Relaxed structures: P21/m PbTi3O7(100) on I41/amd TiO2(101)

1 cell of PbTi3O7(100) on 2 of TiO2(101), with [010] along [010]; the film is strained by −0.6% and −4.5% in the plane and +2.0% along its normal. The learned potential PET-MAD placed the film on the substrate, for up to three pairs of terminations. DFT then relaxed up to 6 Å on each side of the interface, with the rest of the substrate held and the rest of the film rigid, and the same atoms of each slab alone.

The interface (90 O, 6 Pb and 42 Ti atoms), relaxed in r2SCAN+rVV10:
138
Lattice="3.7853 0 0 0 10.2416 0 0 0 53.76" pbc="T T F"
O 3.781 0.949 6.643
O 1.888 6.07 6.643
O 1.89 3.062 7.276
O 3.783 8.183 7.276
Ti 3.782 2.561 7.497
Ti 1.889 7.681 7.497
O 3.782 4.516 8.047
O 1.89 9.636 8.047
Ti 1.884 4.893 8.065
Ti 3.777 10.013 8.065
O 3.784 1.625 9.006
O 1.891 6.746 9.006
O 1.891 4.502 10.104
O 3.784 9.622 10.104
Ti 0.004 1.137 10.901
Ti 1.897 6.258 10.901
O 1.893 1.54 11.027
O 0 6.661 11.027
O 0 3.019 11.582
O 1.893 8.139 11.582
Ti 1.893 3.386 11.729
Ti 0 8.506 11.729
O 0 0.108 12.462
O 1.893 5.229 12.462
O 1.893 3.053 13.633
O 0 8.174 13.633
Ti 1.893 4.897 14.366
Ti 0 10.018 14.366
O 1.893 0.143 14.512
O 0 5.264 14.512
O 0 1.62 15.1
O 1.893 6.74 15.1
Ti 1.893 1.986 15.246
Ti 0 7.107 15.246
O 1.893 3.83 15.979
O 0 8.951 15.979
O 1.893 1.654 17.15
O 0 6.775 17.15
Ti 1.893 3.498 17.884
Ti 0 8.618 17.884
O 0 3.865 18.03
O 1.893 8.985 18.03
O 0 0.221 18.617
O 1.893 5.341 18.617
Ti 1.893 0.588 18.763
Ti 0 5.708 18.763
O 1.893 2.431 19.496
O 0 7.552 19.496
O 1.893 0.255 20.668
O 0 5.376 20.668
Ti 1.893 2.099 21.401
Ti 0 7.219 21.401
O 0 2.492 21.532
O 1.893 7.543 21.552
O 0 9.044 22.064
O 1.893 3.947 22.172
Ti 0.003 4.333 22.25
Ti 1.893 9.407 22.267
O 1.893 1.043 22.993
O 0 6.108 23.04
O 1.893 9.076 24.085
O 3.785 3.921 24.24
Ti 1.894 0.744 24.906
Ti 3.777 5.807 24.977
O 0 1.137 25.116
O 1.893 6.113 25.071
O 3.785 7.649 25.592
Ti 1.891 8.02 25.749
Ti 0 3.027 25.802
O 1.893 2.547 25.884
O 1.893 9.828 26.324
O 3.784 4.717 26.636
O 1.892 7.663 27.605
Pb 3.785 9.795 28.02
O 1.892 0.79 28.61
Ti 3.785 4.676 28.733
O 3.784 2.978 28.805
O 1.892 5.175 28.785
Ti 1.893 7.071 29.315
O 3.784 6.773 29.57
O 1.892 8.78 30.217
Ti 1.893 0.526 30.359
O 3.785 0.713 30.51
O 3.784 4.537 30.848
O 1.892 2.427 30.854
Ti 3.784 2.66 30.943
O 1.892 6.476 31.508
Ti 3.785 6.123 31.866
O 3.784 8.072 32.193
Ti 1.892 8.456 32.244
O 1.892 0 32.345
O 3.784 2.392 32.769
O 0 5.707 33.594
Pb 1.892 3.494 33.804
Pb 3.784 0.362 33.974
O 1.891 8.392 34.186
O 1.894 1.535 35.01
O 3.783 3.88 35.541
Ti 3.782 5.653 35.537
O 1.892 6.017 35.594
Ti 1.892 7.981 35.92
O 3.784 7.619 36.256
Ti 1.888 1.305 36.844
O 1.89 9.637 36.81
O 3.785 1.55 37.029
O 1.891 3.204 37.401
Ti 3.784 3.449 37.586
O 0.001 5.358 37.621
O 1.892 7.379 38.172
Ti 3.784 7.013 38.511
O 3.785 8.979 38.84
O 1.894 0.874 38.889
Ti 1.894 9.342 38.893
O 3.783 3.216 39.42
O 0 6.602 40.244
Pb 1.892 4.388 40.454
Pb 3.784 1.257 40.624
O 1.891 9.287 40.836
O 1.891 2.4 41.697
O 3.78 4.731 42.165
Ti 0 6.507 42.188
O 1.895 6.893 42.205
Ti 1.895 8.806 42.53
O 0.003 8.523 42.852
O 1.892 0.255 43.488
Ti 1.882 2.237 43.544
O 3.78 2.452 43.708
O 1.884 4.111 44.093
O 0.001 6.259 44.16
Ti 3.775 4.365 44.282
O 1.901 8.184 44.878
Ti 0.011 7.823 45.251
Ti 1.898 0.023 45.355
O 1.893 1.715 45.545
O 0.007 9.772 45.743
O 3.769 4.37 46.097
O 0.032 6.994 46.784
Pb 1.846 5.299 47.138

The strained slab of P21/m PbTi3O7(100) alone (42 O, 6 Pb and 18 Ti atoms), relaxed in r2SCAN+rVV10:
66
Lattice="3.7853 0 0 0 10.2416 0 0 0 33.6" pbc="T T F"
Pb 3.698 9.674 6.877
O 1.948 7.966 7.225
O 1.868 0.36 7.906
O 1.901 5.195 8.27
O 3.784 3.011 8.451
Ti 0.009 4.702 8.652
Ti 1.912 7.143 8.758
O 0.013 6.776 9.143
Ti 1.877 0.357 9.725
O 1.895 8.708 9.849
O 3.774 0.615 9.902
O 1.884 2.264 10.307
Ti 3.774 2.487 10.469
O 0.001 4.462 10.518
O 1.897 6.435 11.162
Ti 0.004 6.155 11.482
O 0.002 8.068 11.803
Ti 1.895 8.46 11.823
O 1.887 10.238 11.843
O 3.78 2.327 12.312
O 0 5.683 13.18
Pb 1.892 3.469 13.391
Pb 3.784 0.338 13.561
O 1.891 8.368 13.773
O 1.894 1.51 14.596
O 3.783 3.856 15.127
Ti 3.782 5.628 15.123
O 1.892 5.993 15.18
Ti 1.892 7.957 15.506
O 3.784 7.594 15.842
Ti 1.888 1.28 16.43
O 1.89 9.613 16.396
O 3.785 1.525 16.615
O 1.891 3.18 16.988
Ti 3.784 3.424 17.172
O 0.001 5.334 17.207
O 1.892 7.355 17.758
Ti 3.784 6.988 18.097
O 3.785 8.955 18.426
O 1.894 0.85 18.476
Ti 1.893 9.318 18.479
O 3.782 3.191 19.006
O 0 6.577 19.83
Pb 1.892 4.364 20.041
Pb 3.784 1.232 20.211
O 1.891 9.262 20.423
O 1.891 2.376 21.283
O 3.78 4.706 21.751
Ti 0 6.483 21.774
O 1.895 6.869 21.791
Ti 1.894 8.781 22.117
O 0.003 8.499 22.439
O 1.892 0.231 23.074
Ti 1.882 2.212 23.131
O 3.78 2.428 23.295
O 1.884 4.087 23.679
O 0.001 6.234 23.746
Ti 3.775 4.341 23.868
O 1.901 8.16 24.464
Ti 0.011 7.798 24.837
Ti 1.898 10.24 24.941
O 1.893 1.691 25.132
O 0.007 9.748 25.329
O 3.769 4.346 25.684
O 0.032 6.969 26.37
Pb 1.846 5.275 26.724
